Relaxed structures from a DFT study of a neutral Ge atom on Si's site in H-covered 4H-SiC(11-20)

They can include metastable forms, forms that only their symmetry keeps from distorting, and reference structures, such as a clean host or a free molecule. Many lattices were held, and may come from another functional. Learned potentials proposed many of the starting structures, and made any amorphous part.

A slab (64 C, 1 Ge, 32 H and 63 Si atoms), relaxed in r2SCAN+rVV10 with the first 32 atoms held:
160
Lattice="10.6518 0 0 0 10.0684 0 0 0 25" pbc="T T F"
H 2.848 2.021 6
H 8.174 2.021 6
H 1.073 4.538 6
H 6.399 4.538 6
H 4.253 7.055 6
H 9.579 7.055 6
H 0.702 9.572 6
H 6.028 9.572 6
H 0.509 2.25 6.335
H 5.835 2.25 6.335
H 4.06 4.767 6.335
H 9.386 4.767 6.335
H 1.266 7.284 6.335
H 6.592 7.284 6.335
H 3.041 9.801 6.335
H 8.367 9.801 6.335
Si 0 0 7.217
Si 5.326 0 7.217
C 0 1.89 7.217
C 5.326 1.89 7.217
Si 3.551 2.517 7.217
Si 8.877 2.517 7.217
C 3.551 4.407 7.217
C 8.877 4.407 7.217
Si 1.775 5.034 7.217
Si 7.101 5.034 7.217
C 1.775 6.924 7.217
C 7.101 6.924 7.217
Si 3.551 7.551 7.217
Si 8.877 7.551 7.217
C 3.551 9.441 7.217
C 8.877 9.441 7.217
Si 2.655 0.004 8.739
Si 7.98 0.004 8.739
C 2.663 1.896 8.743
C 7.987 1.895 8.742
Si 0.892 2.521 8.737
Si 6.218 2.521 8.739
C 0.891 4.401 8.736
C 6.216 4.402 8.743
Si 4.447 5.039 8.739
Si 9.774 5.038 8.737
C 4.439 6.93 8.743
C 9.766 6.929 8.742
Si 0.883 7.556 8.739
Si 6.209 7.556 8.739
C 0.885 9.436 8.743
C 6.21 9.437 8.744
Si 5.324 0.002 10.279
Si 10.646 0.003 10.274
C 5.328 1.895 10.276
C 10.65 1.889 10.268
Si 3.554 2.521 10.279
Si 8.878 2.519 10.276
C 3.555 4.408 10.277
C 8.875 4.406 10.268
Si 1.777 5.035 10.266
Si 7.106 5.036 10.274
C 1.775 6.929 10.276
C 7.101 6.929 10.274
Si 3.549 7.554 10.279
Si 8.875 7.553 10.278
C 3.548 9.441 10.276
C 8.873 9.439 10.274
Si 2.664 0.006 11.814
Si 7.991 0.001 11.815
C 2.665 1.899 11.815
C 7.994 1.895 11.814
Si 0.884 2.508 11.806
Si 6.219 2.518 11.814
C 0.858 4.382 11.761
C 6.227 4.405 11.811
Si 4.455 5.035 11.812
Si 9.756 5.035 11.806
C 4.439 6.93 11.816
C 9.766 6.93 11.815
Si 0.886 7.568 11.809
Si 6.216 7.552 11.814
C 6.216 9.438 11.814
C 0.885 9.451 11.811
Si 0.001 0.005 13.354
Si 5.335 0.002 13.353
C 0.002 1.898 13.356
C 5.338 1.891 13.354
Si 3.563 2.509 13.354
Si 8.879 2.519 13.355
C 3.618 4.383 13.355
C 8.882 4.407 13.356
Ge 1.775 5.037 13.357
Si 7.106 5.035 13.354
C 7.103 6.929 13.354
C 1.776 6.999 13.355
Si 3.559 7.568 13.353
Si 8.879 7.552 13.354
C 8.878 9.44 13.355
C 3.558 9.451 13.354
Si 2.664 0.007 14.892
Si 7.991 0.003 14.893
C 2.664 1.9 14.892
C 7.994 1.896 14.894
Si 0.883 2.509 14.905
Si 6.22 2.519 14.892
C 6.226 4.406 14.897
Si 4.455 5.036 14.898
Si 9.755 5.036 14.907
C 4.44 6.931 14.891
C 9.765 6.931 14.894
Si 0.884 7.569 14.899
Si 6.216 7.552 14.892
C 6.216 9.439 14.891
C 0.885 9.452 14.897
C 0.856 4.383 14.954
Si 5.321 0.003 16.424
Si 10.644 0.005 16.434
C 5.323 1.893 16.428
C 10.646 1.888 16.443
Si 3.556 2.526 16.426
Si 8.88 2.524 16.433
C 3.55 4.408 16.432
C 8.871 4.405 16.446
Si 7.107 5.037 16.435
C 1.778 6.927 16.431
C 7.105 6.926 16.432
Si 3.547 7.558 16.425
Si 8.872 7.558 16.428
C 3.552 9.44 16.429
C 8.876 9.439 16.433
Si 1.777 5.036 16.45
C 2.647 1.889 17.935
C 7.967 1.887 17.939
C 6.183 4.386 17.934
C 4.456 6.923 17.934
C 9.783 6.924 17.937
C 0.916 9.42 17.932
C 6.238 9.422 17.928
Si 2.661 0.016 17.953
Si 7.982 0.015 17.955
Si 0.893 2.524 17.961
Si 6.215 2.524 17.952
C 0.861 4.388 17.955
Si 4.44 5.051 17.958
Si 9.767 5.051 17.967
Si 0.884 7.56 17.953
Si 6.208 7.56 17.951
H 3.158 2.257 18.834
H 8.475 2.258 18.839
H 6.697 4.732 18.842
H 3.947 7.296 18.833
H 9.274 7.299 18.835
H 0.404 9.769 18.84
H 5.722 9.77 18.835
H 1.366 4.728 18.871
H 0.21 2.047 19.201
H 5.524 2.052 19.189
H 3.749 4.589 19.196
H 9.075 4.594 19.206
H 1.574 7.088 19.191
H 6.896 7.091 19.19
H 3.35 9.62 19.191
H 8.669 9.618 19.195

A slab (64 C, 1 Ge, 32 H and 63 Si atoms), relaxed in r2SCAN+rVV10 with the first 32 atoms held:
160
Lattice="10.6518 0 0 0 10.0684 0 0 0 25" pbc="T T F"
H 2.848 2.021 6
H 8.174 2.021 6
H 1.073 4.538 6
H 6.399 4.538 6
H 4.253 7.055 6
H 9.579 7.055 6
H 0.702 9.572 6
H 6.028 9.572 6
H 0.509 2.25 6.335
H 5.835 2.25 6.335
H 4.06 4.767 6.335
H 9.386 4.767 6.335
H 1.266 7.284 6.335
H 6.592 7.284 6.335
H 3.041 9.801 6.335
H 8.367 9.801 6.335
Si 0 0 7.217
Si 5.326 0 7.217
C 0 1.89 7.217
C 5.326 1.89 7.217
Si 3.551 2.517 7.217
Si 8.877 2.517 7.217
C 3.551 4.407 7.217
C 8.877 4.407 7.217
Si 1.775 5.034 7.217
Si 7.101 5.034 7.217
C 1.775 6.924 7.217
C 7.101 6.924 7.217
Si 3.551 7.551 7.217
Si 8.877 7.551 7.217
C 3.551 9.441 7.217
C 8.877 9.441 7.217
Si 2.654 0.004 8.737
Si 7.98 0.004 8.739
C 2.662 1.895 8.735
C 7.986 1.895 8.741
Si 0.892 2.521 8.737
Si 6.217 2.521 8.739
C 0.892 4.402 8.745
C 6.218 4.402 8.744
Si 4.448 5.039 8.739
Si 9.774 5.039 8.739
C 4.44 6.929 8.741
C 9.766 6.929 8.742
Si 0.883 7.556 8.739
Si 6.209 7.555 8.739
C 0.884 9.437 8.744
C 6.21 9.436 8.744
Si 5.323 0 10.279
Si 10.646 0.002 10.277
C 5.326 1.894 10.277
C 10.646 1.894 10.268
Si 3.551 2.519 10.266
Si 8.879 2.519 10.273
C 3.554 4.407 10.277
C 8.88 4.406 10.275
Si 1.779 5.037 10.279
Si 7.105 5.035 10.278
C 1.775 6.929 10.276
C 7.101 6.927 10.274
Si 3.549 7.555 10.275
Si 8.874 7.552 10.277
C 3.548 9.437 10.271
C 8.873 9.439 10.274
Si 7.991 0.001 11.814
C 2.632 1.874 11.762
C 7.999 1.895 11.81
Si 0.877 2.517 11.806
Si 6.227 2.517 11.81
C 0.889 4.406 11.816
C 6.214 4.406 11.815
Si 9.764 5.035 11.815
Si 4.442 5.052 11.81
C 4.441 6.941 11.811
C 9.762 6.928 11.814
Si 0.884 7.554 11.813
Si 6.217 7.553 11.812
C 0.882 9.437 11.813
C 6.217 9.436 11.812
Si 2.656 10.061 11.806
Si 0.001 0 13.354
C 0.003 1.895 13.356
C 5.389 1.874 13.355
Ge 3.549 2.526 13.357
Si 8.879 2.517 13.354
C 8.877 4.405 13.354
C 3.551 4.479 13.355
Si 7.101 5.035 13.353
Si 1.768 5.052 13.353
C 1.77 6.941 13.354
C 7.101 6.929 13.353
Si 3.551 7.559 13.354
Si 8.876 7.552 13.353
C 8.877 9.44 13.354
C 3.55 9.452 13.355
Si 5.338 10.061 13.353
Si 7.991 0.003 14.894
C 8 1.897 14.898
Si 0.877 2.518 14.904
Si 6.228 2.518 14.898
C 0.888 4.407 14.891
C 6.214 4.406 14.891
Si 9.764 5.036 14.892
Si 4.443 5.053 14.898
C 4.441 6.942 14.897
C 9.762 6.929 14.892
Si 0.883 7.554 14.893
Si 6.216 7.554 14.894
C 0.882 9.437 14.894
C 6.217 9.437 14.894
Si 2.656 10.063 14.904
C 2.632 1.876 14.952
Si 5.321 0.002 16.427
Si 10.645 0.004 16.43
C 5.323 1.892 16.43
C 10.643 1.893 16.442
Si 3.554 2.524 16.449
Si 8.881 2.524 16.435
C 3.551 4.407 16.432
C 8.877 4.405 16.433
Si 1.781 5.038 16.426
Si 7.108 5.037 16.427
C 1.779 6.927 16.429
C 7.105 6.925 16.431
Si 3.547 7.56 16.431
Si 8.872 7.558 16.427
C 3.551 9.437 16.439
C 8.876 9.439 16.433
C 7.968 1.887 17.94
C 0.862 4.388 17.929
C 6.187 4.386 17.929
C 4.457 6.921 17.938
C 9.783 6.923 17.934
C 0.914 9.422 17.931
C 6.24 9.42 17.929
Si 2.659 0.015 17.962
Si 7.983 0.015 17.956
C 2.647 1.889 17.958
Si 0.893 2.526 17.96
Si 6.217 2.524 17.953
Si 4.443 5.05 17.957
Si 9.77 5.051 17.955
Si 0.883 7.56 17.951
Si 6.209 7.558 17.952
H 8.476 2.257 18.84
H 1.378 4.739 18.836
H 6.703 4.734 18.836
H 3.95 7.292 18.838
H 9.273 7.295 18.833
H 0.397 9.769 18.838
H 5.724 9.767 18.837
H 3.145 2.253 18.867
H 0.201 2.061 19.199
H 5.525 2.055 19.191
H 3.755 4.583 19.195
H 9.083 4.588 19.195
H 1.573 7.089 19.189
H 6.899 7.088 19.191
H 3.345 9.612 19.2
H 8.671 9.619 19.195

A slab (64 C, 1 Ge, 32 H and 63 Si atoms), relaxed in r2SCAN+rVV10 with the first 32 atoms held:
160
Lattice="10.6518 0 0 0 10.0684 0 0 0 25" pbc="T T F"
H 2.848 2.021 6
H 8.174 2.021 6
H 1.073 4.538 6
H 6.399 4.538 6
H 4.253 7.055 6
H 9.579 7.055 6
H 0.702 9.572 6
H 6.028 9.572 6
H 0.509 2.25 6.335
H 5.835 2.25 6.335
H 4.06 4.767 6.335
H 9.386 4.767 6.335
H 1.266 7.284 6.335
H 6.592 7.284 6.335
H 3.041 9.801 6.335
H 8.367 9.801 6.335
Si 0 0 7.217
Si 5.326 0 7.217
C 0 1.89 7.217
C 5.326 1.89 7.217
Si 3.551 2.517 7.217
Si 8.877 2.517 7.217
C 3.551 4.407 7.217
C 8.877 4.407 7.217
Si 1.775 5.034 7.217
Si 7.101 5.034 7.217
C 1.775 6.924 7.217
C 7.101 6.924 7.217
Si 3.551 7.551 7.217
Si 8.877 7.551 7.217
C 3.551 9.441 7.217
C 8.877 9.441 7.217
Si 2.652 0.005 8.736
Si 7.982 0.004 8.74
C 2.659 1.89 8.737
C 7.99 1.896 8.744
Si 0.892 2.521 8.738
Si 6.219 2.523 8.74
C 0.886 4.402 8.739
C 6.219 4.404 8.747
Si 4.446 5.039 8.73
Si 9.775 5.038 8.736
C 4.439 6.931 8.745
C 9.766 6.929 8.742
Si 0.883 7.556 8.739
Si 6.21 7.556 8.741
C 0.883 9.435 8.744
C 6.211 9.437 8.745
C 3.523 4.383 10.224
Si -0.001 0.001 10.28
Si 5.324 0.006 10.279
C 0.005 1.894 10.277
C 5.328 1.898 10.277
Si 3.549 2.51 10.272
Si 8.885 2.519 10.279
C 8.892 4.406 10.273
Si 1.77 5.035 10.271
Si 7.122 5.035 10.276
C 1.776 6.929 10.276
C 7.102 6.929 10.277
Si 3.546 7.57 10.275
Si 8.877 7.553 10.279
C 8.877 9.439 10.276
C 3.546 9.452 10.273
Si 2.663 0.006 11.818
Si 7.996 0.003 11.816
C 2.666 1.898 11.818
C 8.001 1.891 11.816
Si 0.89 2.519 11.817
Si 6.227 2.508 11.816
C 0.894 4.407 11.818
C 6.282 4.383 11.817
Ge 4.439 5.037 11.82
Si 9.77 5.036 11.818
C 9.766 6.93 11.816
C 4.439 6.999 11.817
Si 0.89 7.552 11.817
Si 6.222 7.568 11.816
C 0.889 9.44 11.817
C 6.22 9.451 11.816
Si 0.003 0.001 13.356
Si 5.328 0.005 13.356
C 0.004 1.895 13.357
C 5.328 1.898 13.356
Si 3.546 2.508 13.367
Si 8.882 2.518 13.356
C 3.52 4.382 13.417
C 8.889 4.405 13.362
Si 1.766 5.034 13.368
Si 7.117 5.034 13.36
C 1.777 6.929 13.357
C 7.103 6.929 13.354
Si 3.549 7.568 13.362
Si 8.88 7.552 13.355
C 8.879 9.439 13.356
C 3.549 9.451 13.361
Si 2.66 0.004 14.9
Si 7.989 0.003 14.892
C 2.66 1.892 14.905
C 7.99 1.897 14.893
Si 0.888 2.518 14.898
Si 6.215 2.52 14.893
C 0.883 4.405 14.904
C 6.214 4.408 14.893
Si 4.437 5.036 14.914
Si 9.766 5.037 14.901
C 4.438 6.931 14.895
C 9.765 6.93 14.895
Si 0.887 7.552 14.895
Si 6.214 7.553 14.892
C 0.887 9.439 14.894
C 6.214 9.441 14.892
Si 5.321 0.004 16.427
Si 10.645 0.003 16.428
C 5.323 1.893 16.431
C 10.647 1.892 16.434
Si 3.555 2.524 16.436
Si 8.88 2.524 16.429
C 8.874 4.406 16.437
Si 1.78 5.037 16.437
Si 7.106 5.038 16.43
C 1.779 6.926 16.433
C 7.104 6.927 16.431
Si 3.547 7.558 16.431
Si 8.872 7.559 16.428
C 3.552 9.438 16.435
C 8.876 9.44 16.432
C 3.55 4.406 16.452
C 2.644 1.887 17.942
C 7.97 1.888 17.937
C 0.858 4.386 17.937
C 6.188 4.388 17.934
C 4.457 6.924 17.94
C 9.781 6.923 17.936
C 0.913 9.421 17.93
C 6.24 9.422 17.929
Si 2.658 0.015 17.958
Si 7.984 0.016 17.955
Si 0.891 2.523 17.956
Si 6.218 2.525 17.953
Si 4.444 5.051 17.972
Si 9.766 5.051 17.96
Si 0.882 7.56 17.953
Si 6.21 7.561 17.953
H 3.15 2.257 18.843
H 8.479 2.259 18.836
H 1.372 4.732 18.846
H 6.708 4.732 18.84
H 3.95 7.3 18.838
H 9.272 7.296 18.835
H 0.398 9.77 18.837
H 5.725 9.77 18.837
H 0.202 2.051 19.194
H 5.528 2.054 19.191
H 3.764 4.592 19.217
H 9.078 4.59 19.2
H 1.571 7.09 19.192
H 6.9 7.091 19.191
H 3.344 9.617 19.198
H 8.672 9.62 19.194

A slab (64 C, 1 Ge, 32 H and 63 Si atoms), relaxed in r2SCAN+rVV10 with the first 32 atoms held:
160
Lattice="10.6518 0 0 0 10.0684 0 0 0 25" pbc="T T F"
H 2.848 2.021 6
H 8.174 2.021 6
H 1.073 4.538 6
H 6.399 4.538 6
H 4.253 7.055 6
H 9.579 7.055 6
H 0.702 9.572 6
H 6.028 9.572 6
H 0.509 2.25 6.335
H 5.835 2.25 6.335
H 4.06 4.767 6.335
H 9.386 4.767 6.335
H 1.266 7.284 6.335
H 6.592 7.284 6.335
H 3.041 9.801 6.335
H 8.367 9.801 6.335
Si 0 0 7.217
Si 5.326 0 7.217
C 0 1.89 7.217
C 5.326 1.89 7.217
Si 3.551 2.517 7.217
Si 8.877 2.517 7.217
C 3.551 4.407 7.217
C 8.877 4.407 7.217
Si 1.775 5.034 7.217
Si 7.101 5.034 7.217
C 1.775 6.924 7.217
C 7.101 6.924 7.217
Si 3.551 7.551 7.217
Si 8.877 7.551 7.217
C 3.551 9.441 7.217
C 8.877 9.441 7.217
Si 2.652 0.004 8.738
Si 7.981 0.003 8.741
C 2.656 1.895 8.737
C 7.989 1.896 8.745
Si 0.893 2.522 8.736
Si 6.218 2.522 8.73
C 0.892 4.402 8.744
C 6.219 4.404 8.747
Si 4.447 5.039 8.74
Si 9.774 5.038 8.739
C 4.439 6.93 8.744
C 9.766 6.928 8.742
Si 0.883 7.555 8.739
Si 6.209 7.558 8.737
C 0.884 9.435 8.744
C 6.211 9.434 8.742
C 5.296 1.874 10.225
Si 0 0.002 10.279
C 0.011 1.895 10.273
Si 3.542 2.519 10.272
Si 8.893 2.519 10.275
C 3.554 4.407 10.277
C 8.88 4.407 10.277
Si 1.778 5.036 10.28
Si 7.109 5.053 10.275
C 1.772 6.928 10.276
C 7.103 6.941 10.273
Si 3.544 7.555 10.278
Si 8.878 7.555 10.277
C 3.543 9.438 10.275
C 8.878 9.438 10.274
Si 5.317 10.062 10.271
Si 2.663 0.001 11.817
C 2.667 1.895 11.818
C 8.053 1.875 11.817
Si 0.891 2.517 11.817
Ge 6.213 2.525 11.819
C 0.889 4.405 11.816
C 6.215 4.479 11.817
Si 9.766 5.036 11.817
Si 4.432 5.053 11.817
C 4.433 6.942 11.816
C 9.764 6.93 11.816
Si 0.888 7.552 11.816
Si 6.214 7.559 11.817
C 0.887 9.44 11.817
C 6.213 9.451 11.818
Si 8 10.061 11.817
Si 0.004 0.001 13.357
C 0.011 1.895 13.362
C 5.295 1.874 13.415
Si 3.54 2.518 13.366
Si 8.891 2.517 13.362
C 3.552 4.407 13.355
C 8.877 4.406 13.356
Si 1.774 5.035 13.355
Si 7.105 5.052 13.361
C 1.774 6.928 13.356
C 7.104 6.941 13.36
Si 3.548 7.554 13.356
Si 8.881 7.554 13.358
C 3.546 9.437 13.359
C 8.881 9.437 13.359
Si 5.321 10.061 13.367
Si 2.661 0.003 14.897
Si 7.989 0.002 14.894
C 2.658 1.897 14.904
C 7.989 1.896 14.894
Si 0.889 2.519 14.9
Si 6.213 2.518 14.912
C 0.889 4.406 14.893
C 6.215 4.407 14.893
Si 4.44 5.038 14.894
Si 9.766 5.037 14.895
C 4.439 6.931 14.893
C 9.765 6.929 14.895
Si 0.888 7.552 14.894
Si 6.214 7.554 14.898
C 0.888 9.439 14.894
C 6.214 9.438 14.9
Si 5.322 0.004 16.434
Si 10.646 0.003 16.429
C 5.324 1.893 16.45
C 10.647 1.892 16.435
Si 3.556 2.525 16.435
Si 8.88 2.524 16.43
C 3.552 4.406 16.433
C 8.877 4.405 16.433
Si 1.782 5.038 16.428
Si 7.108 5.037 16.43
C 1.78 6.927 16.431
C 7.106 6.925 16.434
Si 3.548 7.559 16.428
Si 8.873 7.559 16.428
C 3.552 9.44 16.434
C 8.877 9.44 16.433
C 2.644 1.889 17.941
C 7.972 1.888 17.94
C 0.862 4.388 17.93
C 6.189 4.389 17.934
C 4.457 6.923 17.936
C 9.784 6.923 17.936
C 0.914 9.422 17.93
C 6.242 9.42 17.935
Si 2.658 0.016 17.957
Si 7.986 0.016 17.957
Si 0.892 2.526 17.955
Si 6.221 2.527 17.967
Si 4.444 5.051 17.957
Si 9.77 5.051 17.956
Si 0.884 7.56 17.952
Si 6.21 7.559 17.955
H 3.151 2.258 18.842
H 8.487 2.257 18.838
H 1.377 4.736 18.837
H 6.703 4.743 18.839
H 3.948 7.294 18.835
H 9.274 7.294 18.835
H 0.399 9.77 18.837
H 5.728 9.768 18.843
H 0.203 2.058 19.195
H 5.539 2.062 19.212
H 3.755 4.587 19.196
H 9.083 4.588 19.196
H 1.573 7.09 19.19
H 6.897 7.087 19.194
H 3.346 9.619 19.196
H 8.675 9.619 19.196
